Relaxed structures from a DFT study of an adlayer of CHC on Al/Ru-terminated RuAl(110)

They can include metastable forms and reference structures, such as a clean host or a free molecule. Learned potentials proposed many of the starting structures, and made any amorphous part.

A slab (Al32C8H4Ru32), relaxed in rev-vdW-DF2 with the first 32 atoms held:
76
Lattice="10.3674 0 0 -3.4558 9.7744 0 0 0 22.5" pbc="T T F"
Ru 0.864 1.222 6
Al 3.456 1.222 6
Ru 6.048 1.222 6
Al 8.639 1.222 6
Al 0 3.665 6
Ru 2.592 3.665 6
Al 5.184 3.665 6
Ru 7.776 3.665 6
Ru -0.864 6.109 6
Al 1.728 6.109 6
Ru 4.32 6.109 6
Al 6.912 6.109 6
Al -1.728 8.553 6
Ru 0.864 8.553 6
Al 3.456 8.553 6
Ru 6.048 8.553 6
Al 0 0 8.116
Ru 2.592 0 8.116
Al 5.184 0 8.116
Ru 7.776 0 8.116
Ru -0.864 2.444 8.116
Al 1.728 2.444 8.116
Ru 4.32 2.444 8.116
Al 6.912 2.444 8.116
Al -1.728 4.887 8.116
Ru 0.864 4.887 8.116
Al 3.456 4.887 8.116
Ru 6.048 4.887 8.116
Ru -2.592 7.331 8.116
Al 0 7.331 8.116
Ru 2.592 7.331 8.116
Al 5.184 7.331 8.116
Al 3.464 1.214 10.148
Al 8.647 1.217 10.149
Al 6.922 6.104 10.148
Ru 0.874 1.221 10.238
Ru 6.055 1.231 10.229
Al 0.001 3.655 10.222
Al 5.167 3.677 10.222
Ru 7.77 3.656 10.229
Ru -0.847 6.112 10.249
Al 1.742 6.099 10.154
Al -1.715 8.543 10.218
Ru 0.866 8.536 10.249
Ru 6.051 8.544 10.238
Al 3.466 8.555 10.222
Ru 2.587 3.653 10.259
Ru 4.329 6.118 10.259
Al 5.16 0.019 12.299
Al 10.344 0.017 12.272
Al 6.923 2.436 12.349
Al 3.389 4.935 12.328
Al 8.614 4.903 12.299
Ru 2.587 0.038 12.353
Ru 7.775 0.075 12.38
Al 1.793 2.388 12.385
Ru 4.346 2.388 12.361
Ru 9.433 2.419 12.38
Ru 0.838 4.912 12.359
Ru 6.11 4.881 12.361
Ru 2.56 7.348 12.36
Al 5.257 7.289 12.385
Ru 7.738 7.322 12.353
Al 0.064 7.286 12.451
C 0.575 3.232 13.616
C 4.591 4.085 13.58
C -1.189 8.171 13.625
C 4.056 8.155 13.616
C 5.696 3.304 13.827
C -0.531 4.027 13.798
C 2.939 8.934 13.798
C -2.303 8.958 13.799
H -0.99 4.348 14.74
H 2.484 9.26 14.741
H 6.107 3.012 14.802
H -2.748 9.274 14.751

A slab (Al32C8H4Ru32), relaxed in rev-vdW-DF2 with the first 32 atoms held:
76
Lattice="10.3674 0 0 -3.4558 9.7744 0 0 0 22.5" pbc="T T F"
Ru 0.864 1.222 6
Al 3.456 1.222 6
Ru 6.048 1.222 6
Al 8.639 1.222 6
Al 0 3.665 6
Ru 2.592 3.665 6
Al 5.184 3.665 6
Ru 7.776 3.665 6
Ru -0.864 6.109 6
Al 1.728 6.109 6
Ru 4.32 6.109 6
Al 6.912 6.109 6
Al -1.728 8.553 6
Ru 0.864 8.553 6
Al 3.456 8.553 6
Ru 6.048 8.553 6
Al 0 0 8.116
Ru 2.592 0 8.116
Al 5.184 0 8.116
Ru 7.776 0 8.116
Ru -0.864 2.444 8.116
Al 1.728 2.444 8.116
Ru 4.32 2.444 8.116
Al 6.912 2.444 8.116
Al -1.728 4.887 8.116
Ru 0.864 4.887 8.116
Al 3.456 4.887 8.116
Ru 6.048 4.887 8.116
Ru -2.592 7.331 8.116
Al 0 7.331 8.116
Ru 2.592 7.331 8.116
Al 5.184 7.331 8.116
Al 8.638 1.197 10.13
Ru 0.856 1.216 10.236
Al 3.451 1.231 10.151
Ru 7.76 3.631 10.24
Al -0.017 3.661 10.215
Ru 2.572 3.681 10.234
Al 5.179 3.654 10.223
Ru -0.839 6.117 10.226
Al 1.749 6.13 10.165
Al 6.939 6.096 10.151
Al 3.472 8.549 10.221
Al -1.736 8.555 10.23
Ru 0.862 8.561 10.23
Ru 6.048 1.223 10.257
Ru 4.345 6.109 10.251
Ru 6.06 8.535 10.281
Al 5.159 0.047 12.326
Al 1.698 2.414 12.327
Al 8.654 4.831 12.285
Al 3.399 4.956 12.293
Al 0.084 7.307 12.333
Ru 2.65 0.009 12.366
Al 10.311 0.031 12.392
Ru 7.772 0.08 12.357
Ru 9.481 2.403 12.365
Ru 4.212 2.458 12.367
Ru 0.888 4.927 12.362
Ru 6.043 4.917 12.351
Ru -2.512 7.224 12.38
Al 5.283 7.29 12.411
Ru 2.598 7.401 12.371
Al 6.951 2.412 12.46
C 5.673 3.279 13.62
C 4.069 8.197 13.615
C -2.285 8.929 13.598
C 0.143 3.337 13.708
C 4.584 4.102 13.795
C -1.156 8.177 13.815
C 2.965 8.998 13.82
C 0.976 4.198 14.281
H 4.167 4.431 14.755
H -0.716 7.885 14.775
H 2.547 9.327 14.779
H 1.423 4.373 15.257

A slab (Al32C10H5Ru32), relaxed in rev-vdW-DF2 with the first 32 atoms held:
79
Lattice="10.3674 0 0 -3.4558 9.7744 0 0 0 22.5" pbc="T T F"
Ru 0.864 1.222 6
Al 3.456 1.222 6
Ru 6.048 1.222 6
Al 8.639 1.222 6
Al 0 3.665 6
Ru 2.592 3.665 6
Al 5.184 3.665 6
Ru 7.776 3.665 6
Ru -0.864 6.109 6
Al 1.728 6.109 6
Ru 4.32 6.109 6
Al 6.912 6.109 6
Al -1.728 8.553 6
Ru 0.864 8.553 6
Al 3.456 8.553 6
Ru 6.048 8.553 6
Al 0 0 8.116
Ru 2.592 0 8.116
Al 5.184 0 8.116
Ru 7.776 0 8.116
Ru -0.864 2.444 8.116
Al 1.728 2.444 8.116
Ru 4.32 2.444 8.116
Al 6.912 2.444 8.116
Al -1.728 4.887 8.116
Ru 0.864 4.887 8.116
Al 3.456 4.887 8.116
Ru 6.048 4.887 8.116
Ru -2.592 7.331 8.116
Al 0 7.331 8.116
Ru 2.592 7.331 8.116
Al 5.184 7.331 8.116
Al 3.432 1.235 10.128
Al 1.741 6.137 10.119
Ru 6.032 1.204 10.221
Al 8.606 1.187 10.153
Al 0.018 3.684 10.2
Ru 2.598 3.69 10.239
Al 5.189 3.654 10.204
Al 6.923 6.095 10.187
Al 3.468 8.53 10.226
Al -1.728 8.57 10.202
Ru 0.87 8.566 10.229
Ru 0.826 1.234 10.265
Ru 7.792 3.666 10.264
Ru -0.864 6.114 10.257
Ru 4.338 6.093 10.287
Ru 6.062 8.528 10.285
Al 5.119 0.01 12.339
Ru 2.604 0.053 12.342
Ru 4.314 2.389 12.343
Al 6.924 2.389 12.317
Ru 9.475 2.39 12.325
Al 1.76 2.491 12.305
Al -0.025 7.367 12.332
Al 10.231 0.04 12.394
Al -1.562 4.829 12.372
Al 3.422 4.938 12.417
Ru 0.94 4.971 12.363
Ru 2.47 7.301 12.379
Al 5.208 7.278 12.387
Ru 4.222 9.756 12.379
Ru 6.115 4.882 12.451
Ru 7.765 7.302 12.454
C 3.967 8.099 13.629
C 0.277 3.689 13.652
C 4.517 4.013 13.707
C -2.34 9.125 13.692
C 7.734 5.538 13.804
C 2.849 8.875 13.831
C 5.626 3.237 13.852
C -1.243 8.334 13.861
C 6.641 6.3 14.007
C -0.267 2.615 14.237
H 6.138 2.935 14.774
H -0.806 7.944 14.788
H 2.397 9.158 14.789
H 6.121 6.659 14.899
H -0.277 2.137 15.214

A slab (Al32C10H5Ru32), relaxed in rev-vdW-DF2 with the first 32 atoms held:
79
Lattice="10.3674 0 0 -3.4558 9.7744 0 0 0 22.5" pbc="T T F"
Ru 0.864 1.222 6
Al 3.456 1.222 6
Ru 6.048 1.222 6
Al 8.639 1.222 6
Al 0 3.665 6
Ru 2.592 3.665 6
Al 5.184 3.665 6
Ru 7.776 3.665 6
Ru -0.864 6.109 6
Al 1.728 6.109 6
Ru 4.32 6.109 6
Al 6.912 6.109 6
Al -1.728 8.553 6
Ru 0.864 8.553 6
Al 3.456 8.553 6
Ru 6.048 8.553 6
Al 0 0 8.116
Ru 2.592 0 8.116
Al 5.184 0 8.116
Ru 7.776 0 8.116
Ru -0.864 2.444 8.116
Al 1.728 2.444 8.116
Ru 4.32 2.444 8.116
Al 6.912 2.444 8.116
Al -1.728 4.887 8.116
Ru 0.864 4.887 8.116
Al 3.456 4.887 8.116
Ru 6.048 4.887 8.116
Ru -2.592 7.331 8.116
Al 0 7.331 8.116
Ru 2.592 7.331 8.116
Al 5.184 7.331 8.116
Al 3.433 1.235 10.128
Al 1.741 6.137 10.118
Ru 6.033 1.204 10.221
Al 8.606 1.187 10.153
Al 0.018 3.683 10.2
Ru 2.598 3.69 10.239
Al 5.189 3.654 10.204
Al 6.923 6.094 10.187
Al 3.469 8.53 10.226
Al -1.728 8.569 10.202
Ru 0.87 8.566 10.229
Ru 0.827 1.234 10.265
Ru 7.792 3.666 10.263
Ru -0.864 6.114 10.257
Ru 4.339 6.093 10.287
Ru 6.062 8.528 10.285
Al 5.12 0.009 12.339
Ru 2.605 0.051 12.342
Ru 4.315 2.388 12.343
Al 6.924 2.389 12.316
Ru 9.475 2.388 12.325
Al 1.762 2.489 12.306
Al -0.025 7.366 12.332
Al 10.232 0.038 12.394
Al -1.561 4.826 12.371
Al 3.422 4.938 12.417
Ru 0.94 4.971 12.362
Ru 2.471 7.301 12.379
Al 5.208 7.278 12.387
Ru 4.223 9.757 12.379
Ru 6.115 4.881 12.451
Ru 7.765 7.3 12.454
C 3.968 8.098 13.629
C 0.291 3.682 13.651
C 4.516 4.013 13.707
C -2.339 9.123 13.692
C 7.736 5.535 13.803
C 2.85 8.874 13.831
C 5.625 3.237 13.853
C -1.243 8.332 13.861
C 6.644 6.298 14.008
C -0.236 2.597 14.23
H 6.138 2.935 14.775
H -0.806 7.943 14.789
H 2.398 9.159 14.789
H 6.123 6.656 14.9
H -0.226 2.105 15.2

A slab (Al32C10H5Ru32), relaxed in rev-vdW-DF2 with the first 32 atoms held:
79
Lattice="10.3674 0 0 -3.4558 9.7744 0 0 0 22.5" pbc="T T F"
Ru 0.864 1.222 6
Al 3.456 1.222 6
Ru 6.048 1.222 6
Al 8.639 1.222 6
Al 0 3.665 6
Ru 2.592 3.665 6
Al 5.184 3.665 6
Ru 7.776 3.665 6
Ru -0.864 6.109 6
Al 1.728 6.109 6
Ru 4.32 6.109 6
Al 6.912 6.109 6
Al -1.728 8.553 6
Ru 0.864 8.553 6
Al 3.456 8.553 6
Ru 6.048 8.553 6
Al 0 0 8.116
Ru 2.592 0 8.116
Al 5.184 0 8.116
Ru 7.776 0 8.116
Ru -0.864 2.444 8.116
Al 1.728 2.444 8.116
Ru 4.32 2.444 8.116
Al 6.912 2.444 8.116
Al -1.728 4.887 8.116
Ru 0.864 4.887 8.116
Al 3.456 4.887 8.116
Ru 6.048 4.887 8.116
Ru -2.592 7.331 8.116
Al 0 7.331 8.116
Ru 2.592 7.331 8.116
Al 5.184 7.331 8.116
Al 8.637 1.226 10.112
Al 6.913 6.11 10.118
Ru 0.867 1.197 10.237
Al 3.456 1.221 10.182
Al -0.017 3.634 10.211
Al 5.177 3.689 10.2
Ru 7.769 3.653 10.218
Al 1.723 6.106 10.194
Al -1.71 8.524 10.205
Al 3.478 8.583 10.205
Ru 6.055 8.564 10.217
Ru 6.035 1.233 10.272
Ru 2.585 3.674 10.266
Ru -0.844 6.094 10.258
Ru 4.302 6.122 10.261
Ru 0.881 8.559 10.305
Al 1.662 2.406 12.286
Al 6.905 2.48 12.343
Al 8.625 4.816 12.279
Al 5.197 7.409 12.289
Al 6.906 9.748 12.345
Al 5.297 0.029 12.406
Ru 7.853 0.109 12.409
Ru 9.446 2.346 12.42
Ru 4.266 2.47 12.432
Ru 0.824 4.815 12.412
Al 3.328 4.99 12.398
Ru 6.115 4.955 12.355
Al 0.123 7.227 12.386
Ru 7.7 7.277 12.356
Ru 2.635 7.379 12.385
Ru 2.557 0.04 12.457
C 4.604 4.273 13.667
C -1.137 7.956 13.651
C 3.566 8.738 13.718
C 4.14 0.75 13.792
C -0.098 3.473 13.758
C 5.67 3.445 13.853
C -2.214 8.753 13.874
C 3.042 1.528 13.958
C 2.845 7.783 14.329
C 0.593 4.442 14.372
H 6.08 3.047 14.79
H -2.643 9.121 14.812
H 2.531 1.893 14.856
H 2.577 7.484 15.34
H 0.829 4.776 15.38

A slab (Al32C10H5Ru32), relaxed in rev-vdW-DF2 with the first 32 atoms held:
79
Lattice="10.3674 0 0 -3.4558 9.7744 0 0 0 22.5" pbc="T T F"
Ru 0.864 1.222 6
Al 3.456 1.222 6
Ru 6.048 1.222 6
Al 8.639 1.222 6
Al 0 3.665 6
Ru 2.592 3.665 6
Al 5.184 3.665 6
Ru 7.776 3.665 6
Ru -0.864 6.109 6
Al 1.728 6.109 6
Ru 4.32 6.109 6
Al 6.912 6.109 6
Al -1.728 8.553 6
Ru 0.864 8.553 6
Al 3.456 8.553 6
Ru 6.048 8.553 6
Al 0 0 8.116
Ru 2.592 0 8.116
Al 5.184 0 8.116
Ru 7.776 0 8.116
Ru -0.864 2.444 8.116
Al 1.728 2.444 8.116
Ru 4.32 2.444 8.116
Al 6.912 2.444 8.116
Al -1.728 4.887 8.116
Ru 0.864 4.887 8.116
Al 3.456 4.887 8.116
Ru 6.048 4.887 8.116
Ru -2.592 7.331 8.116
Al 0 7.331 8.116
Ru 2.592 7.331 8.116
Al 5.184 7.331 8.116
Al 3.443 1.228 10.124
Al 1.745 6.132 10.121
Ru 0.841 1.237 10.22
Ru 6.041 1.211 10.224
Al 8.623 1.189 10.157
Al 0.009 3.68 10.207
Ru 2.597 3.682 10.236
Al 5.186 3.654 10.203
Al 6.935 6.087 10.19
Al 3.461 8.537 10.222
Al -1.719 8.564 10.206
Ru 7.79 3.655 10.273
Ru -0.859 6.125 10.282
Ru 4.348 6.096 10.282
Ru 6.058 8.519 10.26
Ru 0.857 8.558 10.254
Al 5.123 0.015 12.307
Al 10.294 0.03 12.293
Ru 2.529 0.134 12.347
Ru 4.3 2.379 12.343
Al 6.928 2.378 12.333
Al 1.714 2.509 12.304
Ru 9.476 2.378 12.369
Al -1.577 4.839 12.367
Ru 0.938 4.942 12.364
Al 3.418 4.933 12.419
Ru 6.098 4.884 12.447
Al 0.038 7.32 12.442
Ru 2.51 7.307 12.364
Al 5.185 7.286 12.391
Ru 4.252 9.754 12.378
Ru 7.699 7.354 12.465
C 3.964 8.129 13.647
C 0.17 3.764 13.683
C 4.531 3.976 13.682
C -1.08 8.301 13.676
C 5.652 3.21 13.843
C 7.711 5.562 13.787
C 2.831 8.893 13.815
C -2.227 9.016 13.855
C 6.616 6.313 14.005
C -0.546 2.821 14.308
H 6.149 2.941 14.784
H 2.361 9.181 14.763
H -2.731 9.291 14.788
H 6.083 6.653 14.896
H -0.759 2.521 15.332

A slab (Al32C12H6Ru32), relaxed in rev-vdW-DF2 with the first 32 atoms held:
82
Lattice="10.3674 0 0 -3.4558 9.7744 0 0 0 22.5" pbc="T T F"
Ru 0.864 1.222 6
Al 3.456 1.222 6
Ru 6.048 1.222 6
Al 8.639 1.222 6
Al 0 3.665 6
Ru 2.592 3.665 6
Al 5.184 3.665 6
Ru 7.776 3.665 6
Ru -0.864 6.109 6
Al 1.728 6.109 6
Ru 4.32 6.109 6
Al 6.912 6.109 6
Al -1.728 8.553 6
Ru 0.864 8.553 6
Al 3.456 8.553 6
Ru 6.048 8.553 6
Al 0 0 8.116
Ru 2.592 0 8.116
Al 5.184 0 8.116
Ru 7.776 0 8.116
Ru -0.864 2.444 8.116
Al 1.728 2.444 8.116
Ru 4.32 2.444 8.116
Al 6.912 2.444 8.116
Al -1.728 4.887 8.116
Ru 0.864 4.887 8.116
Al 3.456 4.887 8.116
Ru 6.048 4.887 8.116
Ru -2.592 7.331 8.116
Al 0 7.331 8.116
Ru 2.592 7.331 8.116
Al 5.184 7.331 8.116
Al 3.431 8.57 10.129
Al 3.473 1.21 10.182
Al 8.635 1.227 10.191
Ru 6.042 1.252 10.238
Al 0.012 3.657 10.19
Al 5.197 3.693 10.181
Al 1.721 6.111 10.191
Ru 4.33 6.117 10.229
Al 6.913 6.108 10.185
Al -1.75 8.531 10.181
Ru 0.834 8.548 10.238
Ru 6.043 8.54 10.229
Ru 0.887 1.216 10.258
Ru 2.606 3.645 10.258
Ru 7.775 3.68 10.303
Ru -0.878 6.105 10.303
Al 5.138 0.032 12.285
Al 6.886 2.516 12.347
Al 3.439 4.957 12.262
Al -0.077 7.331 12.347
Ru 2.61 7.374 12.34
Al 5.129 7.369 12.35
Ru 4.285 9.743 12.34
Al 6.84 9.767 12.262
Al 1.885 2.333 12.391
Ru 4.357 2.481 12.373
Al -1.679 4.853 12.425
Ru -0.887 9.727 12.373
Ru -0.805 2.449 12.456
Ru 0.878 4.831 12.456
Ru 5.981 4.956 12.537
Ru 7.688 7.37 12.536
C 7.926 1.605 13.704
C 1.128 6.654 13.704
C 9.038 0.828 13.85
C 0.83 3.079 13.818
C 5.073 3.774 13.798
C 7.576 5.639 13.831
C -1.869 8.621 13.798
C 2.232 5.865 13.85
C -0.256 3.847 14.016
C 6.484 6.411 14.04
C 4.334 2.849 14.383
C -1.243 9.625 14.383
H 9.554 0.521 14.769
H 2.694 5.48 14.769
H -0.786 4.221 14.896
H 5.98 6.768 14.94
H 2.379 0.322 15.347
H 3.945 2.533 15.346

A slab (Al32C12H6Ru32), relaxed in rev-vdW-DF2 with the first 32 atoms held:
82
Lattice="10.3674 0 0 -3.4558 9.7744 0 0 0 22.5" pbc="T T F"
Ru 0.864 1.222 6
Al 3.456 1.222 6
Ru 6.048 1.222 6
Al 8.639 1.222 6
Al 0 3.665 6
Ru 2.592 3.665 6
Al 5.184 3.665 6
Ru 7.776 3.665 6
Ru -0.864 6.109 6
Al 1.728 6.109 6
Ru 4.32 6.109 6
Al 6.912 6.109 6
Al -1.728 8.553 6
Ru 0.864 8.553 6
Al 3.456 8.553 6
Ru 6.048 8.553 6
Al 0 0 8.116
Ru 2.592 0 8.116
Al 5.184 0 8.116
Ru 7.776 0 8.116
Ru -0.864 2.444 8.116
Al 1.728 2.444 8.116
Ru 4.32 2.444 8.116
Al 6.912 2.444 8.116
Al -1.728 4.887 8.116
Ru 0.864 4.887 8.116
Al 3.456 4.887 8.116
Ru 6.048 4.887 8.116
Ru -2.592 7.331 8.116
Al 0 7.331 8.116
Ru 2.592 7.331 8.116
Al 5.184 7.331 8.116
Al 3.49 1.244 10.139
Al 8.67 1.217 10.134
Ru 0.911 1.206 10.235
Ru 6.077 1.234 10.212
Al 0.015 3.644 10.206
Al 5.188 3.685 10.19
Al 1.705 6.122 10.191
Al 6.897 6.088 10.184
Al -1.748 8.529 10.174
Ru 6.044 8.526 10.25
Al 3.445 8.557 10.197
Ru 2.593 3.689 10.27
Ru 7.775 3.67 10.268
Ru -0.89 6.094 10.291
Ru 4.304 6.118 10.296
Ru 0.849 8.554 10.255
Ru 2.616 0.02 12.312
Al 10.298 0.03 12.285
Al 5.154 0.067 12.297
Ru 7.745 0.051 12.335
Ru -0.845 2.419 12.346
Al 1.908 2.377 12.322
Ru 4.442 2.484 12.307
Al -0.153 7.361 12.35
Al 6.991 2.442 12.379
Al -1.649 4.816 12.413
Al 3.413 4.931 12.414
Al 5.163 7.321 12.39
Ru 0.887 4.888 12.47
Ru 6.077 4.93 12.465
Ru 2.504 7.334 12.455
Ru 7.677 7.384 12.509
C 0.748 3.006 13.703
C 4.557 4.01 13.704
C 4.065 8.238 13.716
C -1.914 8.699 13.72
C 7.666 5.628 13.828
C 0.879 6.657 13.812
C 2.947 9.009 13.843
C 5.702 3.278 13.884
C -0.334 3.772 13.934
C 1.985 5.916 14.02
C 6.56 6.361 14.025
C -1.287 9.704 14.306
H 6.205 3.054 14.835
H -0.794 4.178 14.836
H 2.433 9.306 14.766
H 2.511 5.568 14.912
H 6.004 6.716 14.894
H 2.29 0.445 15.253

A slab (Al32C12H6Ru32), relaxed in rev-vdW-DF2 with the first 32 atoms held:
82
Lattice="10.3674 0 0 -3.4558 9.7744 0 0 0 22.5" pbc="T T F"
Ru 0.864 1.222 6
Al 3.456 1.222 6
Ru 6.048 1.222 6
Al 8.639 1.222 6
Al 0 3.665 6
Ru 2.592 3.665 6
Al 5.184 3.665 6
Ru 7.776 3.665 6
Ru -0.864 6.109 6
Al 1.728 6.109 6
Ru 4.32 6.109 6
Al 6.912 6.109 6
Al -1.728 8.553 6
Ru 0.864 8.553 6
Al 3.456 8.553 6
Ru 6.048 8.553 6
Al 0 0 8.116
Ru 2.592 0 8.116
Al 5.184 0 8.116
Ru 7.776 0 8.116
Ru -0.864 2.444 8.116
Al 1.728 2.444 8.116
Ru 4.32 2.444 8.116
Al 6.912 2.444 8.116
Al -1.728 4.887 8.116
Ru 0.864 4.887 8.116
Al 3.456 4.887 8.116
Ru 6.048 4.887 8.116
Ru -2.592 7.331 8.116
Al 0 7.331 8.116
Ru 2.592 7.331 8.116
Al 5.184 7.331 8.116
Al 0.019 3.647 10.116
Ru 0.883 1.194 10.212
Al 3.45 1.215 10.186
Al 8.637 1.237 10.185
Ru 2.628 3.662 10.249
Al 5.2 3.695 10.186
Ru -0.887 6.097 10.244
Al 1.731 6.105 10.182
Al 6.914 6.111 10.193
Al -1.746 8.532 10.197
Ru 0.843 8.555 10.238
Al 3.437 8.565 10.183
Ru 6.038 1.247 10.257
Ru 7.777 3.686 10.285
Ru 4.324 6.13 10.305
Ru 6.029 8.541 10.277
Al 5.091 0.071 12.302
Ru -0.725 2.425 12.332
Al 1.801 2.384 12.297
Al 6.898 2.54 12.349
Ru 0.856 4.831 12.309
Al -0.057 7.287 12.253
Al 6.877 9.754 12.274
Ru 7.715 0.017 12.422
Ru 4.329 2.474 12.387
Al -1.607 4.801 12.413
Al 3.512 4.921 12.368
Ru -0.898 9.735 12.422
Ru 6.054 4.954 12.532
Al 5.194 7.33 12.457
Ru 2.494 7.43 12.456
Ru 7.738 7.341 12.559
C 8.116 1.808 13.666
C 2.246 5.591 13.678
C 9.162 0.949 13.837
C 5.155 3.756 13.772
C 7.718 5.55 13.845
C 1.129 6.364 13.825
C 4.046 8.141 13.826
C -1.803 8.553 13.845
C 2.951 8.933 13.945
C 6.636 6.308 14.092
C 4.461 2.814 14.392
C -1.116 9.493 14.46
H 0.653 6.721 14.748
H 9.57 0.531 14.767
H 2.44 9.321 14.833
H 6.106 6.669 14.973
H 2.582 0.111 15.442
H 4.163 2.497 15.387

A slab (Al32C12H6Ru32), relaxed in rev-vdW-DF2 with the first 32 atoms held:
82
Lattice="10.3674 0 0 -3.4558 9.7744 0 0 0 22.5" pbc="T T F"
Ru 0.864 1.222 6
Al 3.456 1.222 6
Ru 6.048 1.222 6
Al 8.639 1.222 6
Al 0 3.665 6
Ru 2.592 3.665 6
Al 5.184 3.665 6
Ru 7.776 3.665 6
Ru -0.864 6.109 6
Al 1.728 6.109 6
Ru 4.32 6.109 6
Al 6.912 6.109 6
Al -1.728 8.553 6
Ru 0.864 8.553 6
Al 3.456 8.553 6
Ru 6.048 8.553 6
Al 0 0 8.116
Ru 2.592 0 8.116
Al 5.184 0 8.116
Ru 7.776 0 8.116
Ru -0.864 2.444 8.116
Al 1.728 2.444 8.116
Ru 4.32 2.444 8.116
Al 6.912 2.444 8.116
Al -1.728 4.887 8.116
Ru 0.864 4.887 8.116
Al 3.456 4.887 8.116
Ru 6.048 4.887 8.116
Ru -2.592 7.331 8.116
Al 0 7.331 8.116
Ru 2.592 7.331 8.116
Al 5.184 7.331 8.116
Al 8.606 1.207 10.142
Al 3.428 1.207 10.187
Ru 6.006 1.229 10.211
Al 0.036 3.679 10.171
Ru 2.622 3.665 10.239
Al 5.214 3.68 10.159
Ru 7.814 3.661 10.238
Al 1.757 6.11 10.183
Al 6.95 6.095 10.2
Al -1.756 8.544 10.196
Al 3.443 8.558 10.184
Ru 0.833 1.205 10.258
Ru -0.821 6.117 10.299
Ru 4.339 6.137 10.255
Ru 0.84 8.541 10.282
Ru 6.037 8.528 10.297
Ru 7.629 0.022 12.312
Al 1.767 2.4 12.251
Ru 9.464 2.422 12.318
Al 6.891 2.468 12.296
Al -1.574 4.855 12.331
Al 3.588 4.881 12.336
Ru 6.118 4.944 12.334
Al 1.652 9.765 12.291
Al 10.165 0.058 12.382
Ru 4.35 2.466 12.374
Ru 2.585 7.292 12.441
Al 5.226 7.31 12.444
Ru 1.011 4.815 12.509
Ru -2.572 7.359 12.485
Al -0.046 7.355 12.457
Ru -0.906 9.76 12.534
C 0.291 3.453 13.711
C 7.642 5.532 13.713
C 4.068 8.264 13.711
C 3.346 1.267 13.779
C 1.075 6.54 13.834
C -2.586 9.119 13.813
C 6.542 6.293 13.946
C 2.905 8.972 13.854
C 2.207 5.811 13.985
C -1.495 8.367 14.058
C -0.289 2.425 14.294
C 3.998 2.217 14.409
H 2.367 9.209 14.783
H 2.757 5.488 14.874
H 6.124 6.687 14.877
H -1.002 7.983 14.952
H -0.362 1.862 15.218
H 4.226 2.625 15.388

A slab (Al32C14H7Ru32), relaxed in rev-vdW-DF2 with the first 32 atoms held:
85
Lattice="10.3674 0 0 -3.4558 9.7744 0 0 0 22.5" pbc="T T F"
Ru 0.864 1.222 6
Al 3.456 1.222 6
Ru 6.048 1.222 6
Al 8.639 1.222 6
Al 0 3.665 6
Ru 2.592 3.665 6
Al 5.184 3.665 6
Ru 7.776 3.665 6
Ru -0.864 6.109 6
Al 1.728 6.109 6
Ru 4.32 6.109 6
Al 6.912 6.109 6
Al -1.728 8.553 6
Ru 0.864 8.553 6
Al 3.456 8.553 6
Ru 6.048 8.553 6
Al 0 0 8.116
Ru 2.592 0 8.116
Al 5.184 0 8.116
Ru 7.776 0 8.116
Ru -0.864 2.444 8.116
Al 1.728 2.444 8.116
Ru 4.32 2.444 8.116
Al 6.912 2.444 8.116
Al -1.728 4.887 8.116
Ru 0.864 4.887 8.116
Al 3.456 4.887 8.116
Ru 6.048 4.887 8.116
Ru -2.592 7.331 8.116
Al 0 7.331 8.116
Ru 2.592 7.331 8.116
Al 5.184 7.331 8.116
Ru 0.892 1.208 10.249
Al 3.473 1.209 10.177
Al 8.645 1.228 10.157
Ru 6.047 1.251 10.248
Ru 2.614 3.644 10.249
Al 0.021 3.651 10.167
Al 5.198 3.699 10.183
Al 1.724 6.102 10.157
Al 6.921 6.102 10.187
Al -1.754 8.528 10.182
Ru 0.836 8.543 10.248
Al 3.43 8.571 10.157
Ru 7.78 3.675 10.294
Ru -0.872 6.101 10.295
Ru 4.331 6.135 10.267
Ru 6.027 8.533 10.267
Al 5.101 0.058 12.263
Al 1.901 2.322 12.349
Al 3.451 4.942 12.263
Al 6.857 9.761 12.263
Ru 7.727 0.042 12.41
Ru -0.798 2.427 12.438
Ru 4.361 2.488 12.38
Al 6.884 2.554 12.366
Al -1.654 4.835 12.378
Ru 0.902 4.83 12.438
Al -0.113 7.321 12.366
Al 5.174 7.337 12.433
Ru 2.536 7.363 12.41
Ru -0.892 9.721 12.38
Ru 5.998 4.96 12.543
Ru 7.69 7.354 12.543
C 7.971 1.746 13.761
C 0.85 3.064 13.772
C 5.085 3.783 13.8
C 7.667 5.575 13.833
C 1.01 6.565 13.761
C 4.015 8.157 13.789
C -1.879 8.611 13.8
C 9.049 0.918 13.879
C 2.151 5.824 13.879
C 2.903 8.944 13.857
C -0.238 3.834 13.961
C 6.591 6.336 14.083
C 4.376 2.833 14.39
C -1.224 9.6 14.388
H 2.372 9.319 14.742
H 9.547 0.522 14.773
H -0.777 4.214 14.831
H 2.69 5.486 14.774
H 6.071 6.704 14.966
H 2.403 0.284 15.358
H 4.01 2.513 15.36
